LiMgIr4Sn4 (P21/m)

LiMgIr4Sn4 was derived from MgIr2Sn2 (Pmmn; itself a constructed crystal) by making a 2 + 2 superlattice of Mg and Li (010) planes ({100} on the underlying tetragonal axes).

Method
VASP relaxed the cell in r2SCAN, with PBE PAW potentials (Li_sv, Mg, Sn_d, Ir), a 520 eV cutoff, Gaussian smearing of 0.1 eV. A copy was also relaxed with PBEsol (VASP) and the machine-learned potential MACE-MPA-0.

Computing times, on virtual CPUs of a shared Intel Xeon server
Method | k-points | One run
r2SCAN (VASP) | 8×4×3 | not given
r2SCAN (GPAW) | 8×4×3 | 42 min on 8 CPUs
PBEsol (VASP) | 8×4×3 | not given
MACE-MPA-0 | n/a | under 1 s on 1 CPU
One run is the wall time to compute the 20-atom cell from scratch, at fixed geometry with those k-points, plus any analysis of its bands, orbitals and charges, which differs between methods.

The density of states is a broadened average over interpolated bands, and can be 20% or more from the value at the Fermi level itself. The k-mesh alone can make changes of about 3% in the density of states, so its trend here is hardly resolved.

Structure
Monoclinic, P21/m (No. 11), with a = 8.825 Å, b = 4.315 Å, c = 9.722 Å, β = 90.1°
Li 2e (0.126, 1/4, 0.169)
Mg 2e (0.624, 1/4, 0.173)
Sn 2e (0.125, 1/4, 0.488), 2e (0.625, 1/4, 0.492), 2e (0.115, 1/4, 0.834), 2e (0.365, 3/4, 0.165)
Ir 2e (0.875, 1/4, 0.007), 2e (0.375, 1/4, 0.001), 2e (0.874, 1/4, 0.341), 2e (0.376, 1/4, 0.340)

Stability
At 0 K, MACE-MPA-0 finds no imaginary vibration in a supercell of 40 atoms.

Properties
Property | Method and value
Formation energy (eV/atom) | r2SCAN gives −0.350, PBEsol gives −0.304, MACE-MPA-0 gives −0.307
Volume per atom (Å³) | r2SCAN gives 18.51, PBEsol gives 18.29, MACE-MPA-0 gives 18.76
Bulk modulus (GPa) | MACE-MPA-0 gives 119
Density of states within 0.4 eV of E_F (states/eV per atom) | r2SCAN gives 0.38, PBEsol gives 0.41

It has no band gap in r2SCAN.